Relaxed structures: Pm-3m ScPt3(100) on Cmc21 Bi2GeO5(110)

6 cells of ScPt3(100) on 2 of Bi2GeO5(110), with [011] along [001]; the film is strained by −1.5% and −4.7% in the plane and +3.3% along its normal. The learned potential PET-MAD placed the film on the substrate, for up to three pairs of terminations. DFT then relaxed up to 6 Å on each side of the interface, with the rest of the substrate held and the rest of the film rigid, and the same atoms of each slab alone.

The interface (32 Bi, 16 Ge, 80 O, 54 Pt and 18 Sc atoms), relaxed in r2SCAN+rVV10:
200
Lattice="5.356 0 0 0 16.603 0 0 0 46.08" pbc="T T F"
Bi 4.975 4.072 6.914
Bi 4.975 12.374 6.914
O 3.476 5.552 7.289
O 3.476 13.853 7.289
O 3.787 2.497 7.498
O 3.787 10.798 7.498
O 0.701 3.326 8.525
O 0.701 11.627 8.525
Ge 2.99 6.582 8.602
O 3.189 8.277 8.596
Ge 2.99 14.884 8.602
O 3.189 16.578 8.596
Bi 5.094 1.25 8.719
Bi 5.094 9.552 8.719
O 1.252 6.256 8.907
O 1.252 14.557 8.907
Bi 2.475 3.513 9.991
O 3.907 5.916 10
Bi 2.475 11.814 9.991
O 3.907 14.217 10
Ge 0.277 6.038 10.399
Ge 0.277 14.339 10.399
O 4.147 1.88 10.517
O 4.147 10.181 10.517
O 1.452 1.786 10.714
O 1.452 10.088 10.714
O 0.794 4.546 11.091
O 0.794 12.848 11.091
O 0.457 7.396 11.449
O 0.457 15.698 11.449
Bi 2.665 0.076 11.582
Bi 2.665 8.377 11.582
Bi 5.35 2.529 12.26
O 3.13 3.69 12.294
Bi 5.35 10.83 12.26
O 3.13 11.991 12.294
O 4.139 0.833 13.153
O 4.139 9.135 13.153
O 1.461 0.799 13.251
O 3.13 6.559 13.298
O 1.461 9.1 13.251
O 3.13 14.861 13.298
Ge 2.844 4.867 13.531
Ge 2.844 13.168 13.531
Bi 0.017 7.514 13.94
Bi 0.017 15.815 13.94
O 1.132 4.69 14.037
O 1.132 12.992 14.037
O 3.81 4.366 14.965
O 3.81 12.667 14.965
Bi 2.695 1.542 15.062
Bi 2.695 9.843 15.062
Ge 0.166 4.189 15.47
Ge 0.166 12.49 15.47
O 0.452 2.497 15.703
O 0.452 10.798 15.703
O 1.461 8.222 15.849
O 4.139 8.257 15.75
O 1.461 16.524 15.849
O 4.139 16.558 15.75
O 0.452 5.366 16.707
O 0.452 13.668 16.707
Bi 2.695 6.513 16.801
Bi 2.695 14.814 16.801
Bi 0.017 0.732 17.376
Bi 0.017 9.034 17.376
O 3.13 1.878 17.47
O 3.13 10.18 17.47
O 4.139 7.324 18.329
O 4.139 15.625 18.329
O 1.461 7.289 18.427
O 1.461 15.591 18.427
O 3.13 4.748 18.474
O 3.13 13.049 18.474
Ge 2.844 3.056 18.707
Ge 2.844 11.357 18.707
Bi 0.017 5.703 19.116
Bi 0.017 14.004 19.116
O 1.132 2.879 19.213
O 1.132 11.181 19.213
O 3.81 2.554 20.141
O 3.81 10.856 20.141
Bi 2.695 8.032 20.238
Bi 2.695 16.334 20.238
Ge 0.166 2.378 20.646
Ge 0.166 10.679 20.646
O 0.452 0.685 20.879
O 4.139 6.446 20.926
O 0.452 8.987 20.879
O 4.139 14.747 20.926
O 1.461 6.411 21.025
O 1.461 14.713 21.025
O 0.46 3.549 21.886
O 0.275 11.897 21.872
Bi 2.735 4.801 22.011
Bi 2.789 13.092 22.009
Bi 0.051 7.182 22.581
O 3.084 8.285 22.583
Bi 0.063 15.465 22.589
O 3.059 16.573 22.638
O 4.17 5.536 23.52
O 4.231 13.754 23.478
O 3.32 2.806 23.636
O 1.455 5.526 23.58
O 2.415 11.027 23.593
O 1.505 13.785 23.619
Ge 2.966 1.14 23.881
Ge 2.803 9.377 23.867
Bi 0.242 12.189 24.096
Bi 0.086 3.956 24.156
O 1.268 1.218 24.497
O 4.379 9.472 24.762
O 1.613 8.482 24.917
O 4.074 0.398 25.18
Ge 0.301 0.789 25.908
Ge 0.174 8.816 25.917
Bi 2.709 6.281 26.117
O 1.465 4.41 26.213
O 4.25 4.636 26.347
O 4.486 12.823 26.434
Bi 3.232 14.737 26.382
Bi 2.931 2.878 26.682
O 4.821 7.426 26.699
O 1.195 16.195 26.738
Bi 2.93 11.152 26.763
O 5.258 2.06 27.105
O 0.818 9.942 27.068
O 1.493 13.842 27.633
Sc 0.371 4.391 27.889
Sc 5.116 12.895 28.305
Sc 1.397 15.594 28.728
Pt 1.792 6.679 28.833
Sc 4.366 7.392 28.753
Pt 3.352 4.301 29.043
Sc 1.405 9.697 29.007
Pt 4.038 10.112 29.039
Pt 4.087 15.353 28.965
Sc 4.378 1.482 29.052
Pt 1.722 1.915 29.105
Pt 2.249 12.469 29.073
Pt 0.073 5.71 30.78
Pt 0.246 0.204 31.003
Pt 2.897 0.191 31.039
Pt 0.159 3.046 31.037
Pt 0.154 8.488 31.004
Pt 2.842 8.458 31.016
Pt 0.24 11.3 31.001
Pt 0.27 14.018 30.951
Pt 2.943 14.051 31.134
Pt 2.769 5.742 31.191
Pt 2.936 11.256 31.218
Pt 2.846 2.967 31.252
Pt 1.528 1.57 33.145
Sc 4.231 1.585 33.088
Sc 1.484 4.379 33.136
Pt 4.203 4.37 33.139
Pt 1.477 7.146 33.104
Sc 4.19 7.103 33.066
Sc 1.515 9.891 33.076
Pt 4.208 9.863 33.14
Pt 1.534 12.66 33.127
Sc 4.245 12.674 33.112
Sc 1.563 15.4 33.078
Pt 4.262 15.449 33.104
Pt 0.194 0.205 35.162
Pt 2.872 0.205 35.163
Pt 0.193 2.972 35.163
Pt 2.872 2.972 35.162
Pt 0.194 5.739 35.162
Pt 2.872 5.739 35.163
Pt 0.193 8.507 35.163
Pt 2.872 8.506 35.162
Pt 0.194 11.274 35.162
Pt 2.872 11.274 35.163
Pt 0.193 14.041 35.163
Pt 2.872 14.041 35.162
Pt 1.531 1.59 37.184
Sc 4.209 1.589 37.248
Sc 1.531 4.356 37.248
Pt 4.209 4.357 37.184
Pt 1.531 7.124 37.184
Sc 4.209 7.123 37.248
Sc 1.531 9.89 37.248
Pt 4.209 9.892 37.184
Pt 1.531 12.659 37.184
Sc 4.209 12.657 37.248
Sc 1.531 15.425 37.248
Pt 4.209 15.426 37.184
Pt 0.194 0.207 39.179
Pt 2.872 0.206 39.178
Pt 0.194 2.973 39.178
Pt 2.872 2.974 39.179
Pt 0.194 5.741 39.179
Pt 2.872 5.74 39.178
Pt 0.194 8.507 39.178
Pt 2.872 8.508 39.179
Pt 0.194 11.275 39.179
Pt 2.872 11.274 39.178
Pt 0.194 14.042 39.178
Pt 2.872 14.042 39.179

The strained slab of Pm-3m ScPt3(100) alone (54 Pt and 18 Sc atoms), relaxed in r2SCAN+rVV10:
72
Lattice="5.356 0 0 0 16.603 0 0 0 24" pbc="T T F"
Sc 4.217 1.57 6.945
Sc 1.539 4.338 6.945
Sc 4.217 7.104 6.945
Sc 1.539 9.872 6.945
Sc 4.217 12.638 6.945
Sc 1.539 15.406 6.945
Pt 1.54 1.571 7.023
Pt 4.217 4.337 7.023
Pt 1.54 7.105 7.023
Pt 4.217 9.871 7.023
Pt 1.539 12.639 7.023
Pt 4.217 15.406 7.023
Pt 0.2 0.187 9.033
Pt 2.878 0.187 9.033
Pt 0.2 2.954 9.033
Pt 2.878 2.954 9.033
Pt 0.201 5.721 9.033
Pt 2.878 5.721 9.033
Pt 0.2 8.488 9.033
Pt 2.878 8.488 9.033
Pt 0.2 11.255 9.033
Pt 2.878 11.255 9.033
Pt 0.2 14.022 9.033
Pt 2.878 14.022 9.033
Pt 1.539 1.57 11.081
Sc 4.217 1.57 11.069
Sc 1.539 4.337 11.069
Pt 4.217 4.337 11.081
Pt 1.539 7.104 11.081
Sc 4.217 7.105 11.069
Sc 1.539 9.872 11.069
Pt 4.217 9.872 11.081
Pt 1.539 12.639 11.081
Sc 4.217 12.639 11.069
Sc 1.539 15.406 11.069
Pt 4.217 15.406 11.081
Pt 0.201 0.186 13.125
Pt 2.878 0.187 13.126
Pt 0.2 2.954 13.126
Pt 2.878 2.954 13.125
Pt 0.201 5.721 13.125
Pt 2.878 5.721 13.126
Pt 0.2 8.488 13.126
Pt 2.878 8.488 13.125
Pt 0.201 11.255 13.125
Pt 2.878 11.255 13.126
Pt 0.2 14.023 13.126
Pt 2.878 14.022 13.125
Pt 1.538 1.572 15.147
Pt 4.216 4.339 15.147
Pt 1.538 7.106 15.147
Pt 4.216 9.873 15.147
Pt 1.538 12.64 15.147
Pt 4.216 15.407 15.147
Sc 4.216 1.57 15.21
Sc 1.538 4.338 15.21
Sc 4.216 7.105 15.21
Sc 1.538 9.872 15.21
Sc 4.216 12.639 15.21
Sc 1.538 15.406 15.21
Pt 0.201 0.188 17.142
Pt 2.879 0.187 17.141
Pt 0.201 2.954 17.141
Pt 2.879 2.955 17.142
Pt 0.201 5.723 17.142
Pt 2.879 5.722 17.141
Pt 0.201 8.489 17.141
Pt 2.879 8.49 17.142
Pt 0.201 11.257 17.142
Pt 2.879 11.256 17.141
Pt 0.201 14.023 17.141
Pt 2.879 14.024 17.142

The interface (32 Bi, 16 Ge, 80 O, 54 Pt and 18 Sc atoms), relaxed in r2SCAN+rVV10:
200
Lattice="5.356 0 0 0 16.603 0 0 0 46.08" pbc="T T F"
Bi 4.975 4.072 6.957
Bi 4.975 12.374 6.957
O 3.476 5.552 7.331
O 3.476 13.853 7.331
O 3.787 2.497 7.54
O 3.787 10.798 7.54
O 0.701 3.326 8.568
Ge 2.99 6.582 8.644
O 3.189 8.277 8.638
O 0.701 11.627 8.568
Ge 2.99 14.884 8.644
O 3.189 16.578 8.638
Bi 5.094 1.25 8.761
Bi 5.094 9.552 8.761
O 1.252 6.256 8.949
O 1.252 14.557 8.949
Bi 2.475 3.513 10.033
O 3.907 5.916 10.043
Bi 2.475 11.814 10.033
O 3.907 14.217 10.043
Ge 0.277 6.038 10.441
Ge 0.277 14.339 10.441
O 4.147 1.88 10.559
O 4.147 10.181 10.559
O 1.452 1.786 10.756
O 1.452 10.088 10.756
O 0.794 4.546 11.134
O 0.794 12.848 11.134
O 0.457 7.396 11.492
O 0.457 15.698 11.492
Bi 2.665 0.076 11.625
Bi 2.665 8.377 11.625
Bi 5.35 2.529 12.303
O 3.13 3.69 12.337
Bi 5.35 10.83 12.303
O 3.13 11.991 12.337
O 4.139 0.833 13.195
O 4.139 9.135 13.195
O 1.461 0.799 13.294
O 3.13 6.559 13.341
O 1.461 9.1 13.294
O 3.13 14.861 13.341
Ge 2.844 4.867 13.574
Ge 2.844 13.168 13.574
Bi 0.017 7.514 13.982
Bi 0.017 15.815 13.982
O 1.132 4.69 14.079
O 1.132 12.992 14.079
O 3.81 4.366 15.007
O 3.81 12.667 15.007
Bi 2.695 1.542 15.104
Bi 2.695 9.843 15.104
Ge 0.166 4.189 15.512
Ge 0.166 12.49 15.512
O 0.452 2.497 15.746
O 0.452 10.798 15.746
O 4.139 8.257 15.793
O 4.139 16.558 15.793
O 1.461 8.222 15.891
O 1.461 16.524 15.891
O 0.452 5.366 16.75
O 0.452 13.668 16.75
Bi 2.695 6.513 16.844
Bi 2.695 14.814 16.844
Bi 0.017 0.732 17.419
Bi 0.017 9.034 17.419
O 3.13 1.878 17.513
O 3.13 10.18 17.513
O 4.139 7.324 18.371
O 4.139 15.625 18.371
O 3.13 4.748 18.517
O 1.461 7.289 18.47
O 3.13 13.049 18.517
O 1.461 15.591 18.47
Ge 2.844 3.056 18.75
Ge 2.844 11.357 18.75
Bi 0.017 5.703 19.158
Bi 0.017 14.004 19.158
O 1.132 2.879 19.255
O 1.132 11.181 19.255
O 3.81 2.554 20.183
O 3.81 10.856 20.183
Bi 2.695 8.032 20.28
Bi 2.695 16.334 20.28
Ge 0.166 2.378 20.688
Ge 0.166 10.679 20.688
O 0.452 0.685 20.922
O 0.452 8.987 20.922
O 4.139 6.446 20.969
O 4.139 14.747 20.969
O 1.461 6.411 21.067
O 1.461 14.713 21.067
O 0.451 3.541 21.943
O 0.475 11.841 21.944
Bi 2.708 4.781 22.122
Bi 2.645 13.044 22.13
O 3.197 0.164 22.537
O 3.228 8.47 22.528
Bi 5.354 7.28 22.562
Bi 5.341 15.568 22.558
O 4.189 5.588 23.59
O 4.084 13.912 23.717
Ge 2.823 1.214 23.837
O 3.053 2.925 23.833
O 3.042 11.205 23.837
O 1.452 13.862 23.773
O 1.543 5.57 23.858
Ge 2.858 9.488 23.858
O 1.134 0.849 24.279
O 1.183 9.092 24.313
Bi 0.037 4.006 24.439
Bi 5.335 12.319 24.523
O 3.807 0.555 25.188
O 3.861 8.762 25.167
Bi 2.636 14.536 25.647
Ge 0.144 0.563 25.743
Bi 2.639 6.229 25.754
Ge 0.176 8.848 25.772
O 4.048 4.578 26.092
O 1.344 12.919 26.305
O 3.986 12.895 26.282
O 0.444 15.579 26.339
O 1.389 4.588 26.49
O 0.583 7.336 26.49
O 0.359 1.984 26.712
Bi 2.77 2.929 26.652
O 0.315 10.334 26.65
Bi 2.648 11.183 26.69
Pt 3.975 13.161 28.626
Pt 0.232 15.305 28.576
Pt 2.897 15.726 28.603
Pt 1.254 12.732 28.689
Pt 0.882 1.44 28.808
Pt 0.804 4.434 28.766
Pt 0.811 7.249 28.811
Pt 3.497 7.279 28.846
Pt 3.508 4.547 28.854
Pt 0.866 10.039 28.892
Pt 3.557 1.708 28.957
Pt 3.58 10.04 28.956
Sc 2.236 14.22 30.74
Sc 4.844 0.28 30.827
Pt 4.931 3.138 30.848
Sc 2.206 3.151 30.806
Sc 4.865 5.899 30.823
Sc 2.188 8.641 30.832
Sc 4.891 11.492 30.799
Pt 2.143 0.396 30.906
Pt 2.159 5.909 30.862
Pt 4.89 8.653 30.903
Pt 2.186 11.452 30.871
Pt 4.913 14.201 30.885
Pt 0.849 1.751 32.924
Pt 3.536 1.755 32.904
Pt 0.852 4.522 32.913
Pt 3.529 4.511 32.896
Pt 0.855 7.285 32.927
Pt 3.534 7.274 32.92
Pt 0.863 10.064 32.929
Pt 3.542 10.061 32.887
Pt 0.873 12.824 32.926
Pt 3.543 12.828 32.874
Pt 0.85 15.576 32.897
Pt 3.518 15.586 32.905
Pt 2.194 0.371 34.949
Pt 4.872 3.138 34.949
Pt 2.194 5.905 34.949
Pt 4.872 8.672 34.949
Pt 2.194 11.439 34.949
Pt 4.872 14.206 34.949
Sc 4.873 0.369 34.964
Sc 2.195 3.136 34.964
Sc 4.873 5.903 34.964
Sc 2.195 8.67 34.964
Sc 4.873 11.438 34.964
Sc 2.195 14.205 34.964
Pt 0.855 1.754 37.011
Pt 3.534 1.755 37.01
Pt 0.856 4.522 37.01
Pt 3.533 4.521 37.011
Pt 0.855 7.289 37.011
Pt 3.534 7.289 37.01
Pt 0.856 10.056 37.01
Pt 3.533 10.056 37.011
Pt 0.855 12.823 37.011
Pt 3.534 12.823 37.01
Pt 0.856 15.591 37.01
Pt 3.533 15.59 37.011
Pt 2.193 0.372 39.023
Pt 4.871 3.14 39.023
Pt 2.193 5.907 39.023
Pt 4.871 8.674 39.023
Pt 2.193 11.441 39.023
Pt 4.871 14.208 39.023
Sc 4.872 0.371 39.199
Sc 2.195 3.139 39.199
Sc 4.872 5.906 39.199
Sc 2.195 8.673 39.199
Sc 4.872 11.44 39.199
Sc 2.195 14.207 39.199

The strained slab of Pm-3m ScPt3(100) alone (54 Pt and 18 Sc atoms), relaxed in r2SCAN+rVV10:
72
Lattice="5.356 0 0 0 16.603 0 0 0 24" pbc="T T F"
Pt 0.801 1.774 6.829
Pt 3.479 1.774 6.829
Pt 0.801 4.541 6.829
Pt 3.479 4.541 6.829
Pt 0.801 7.308 6.829
Pt 3.479 7.308 6.829
Pt 0.801 10.075 6.829
Pt 3.479 10.075 6.829
Pt 0.801 12.842 6.829
Pt 3.479 12.842 6.829
Pt 0.801 15.61 6.829
Pt 3.479 15.61 6.829
Pt 2.14 0.39 8.805
Sc 4.818 0.39 8.77
Sc 2.14 3.158 8.77
Pt 4.818 3.158 8.805
Pt 2.14 5.925 8.805
Sc 4.818 5.925 8.77
Sc 2.14 8.692 8.77
Pt 4.818 8.692 8.805
Pt 2.14 11.459 8.805
Sc 4.818 11.459 8.77
Sc 2.14 14.226 8.77
Pt 4.818 14.226 8.805
Pt 0.801 1.774 10.851
Pt 3.479 1.774 10.851
Pt 0.801 4.541 10.851
Pt 3.479 4.541 10.851
Pt 0.801 7.309 10.851
Pt 3.479 7.308 10.851
Pt 0.801 10.076 10.851
Pt 3.479 10.076 10.851
Pt 0.801 12.843 10.851
Pt 3.479 12.843 10.851
Pt 0.801 15.61 10.851
Pt 3.479 15.61 10.851
Pt 2.14 0.391 12.892
Sc 4.819 0.39 12.908
Sc 2.141 3.157 12.908
Pt 4.818 3.159 12.892
Pt 2.14 5.926 12.892
Sc 4.819 5.924 12.908
Sc 2.141 8.691 12.908
Pt 4.818 8.693 12.892
Pt 2.14 11.46 12.892
Sc 4.819 11.458 12.908
Sc 2.141 14.226 12.908
Pt 4.818 14.227 12.892
Pt 0.8 1.775 14.954
Pt 3.48 1.776 14.954
Pt 0.802 4.543 14.954
Pt 3.478 4.542 14.954
Pt 0.8 7.309 14.954
Pt 3.48 7.31 14.954
Pt 0.802 10.077 14.954
Pt 3.478 10.077 14.954
Pt 0.8 12.844 14.954
Pt 3.48 12.844 14.954
Pt 0.802 15.611 14.954
Pt 3.478 15.611 14.954
Pt 2.139 0.393 16.967
Pt 4.817 3.16 16.967
Pt 2.139 5.928 16.967
Pt 4.817 8.695 16.967
Pt 2.139 11.462 16.967
Pt 4.817 14.229 16.967
Sc 4.818 0.392 17.143
Sc 2.14 3.159 17.143
Sc 4.818 5.926 17.143
Sc 2.14 8.694 17.143
Sc 4.818 11.461 17.143
Sc 2.14 14.228 17.143
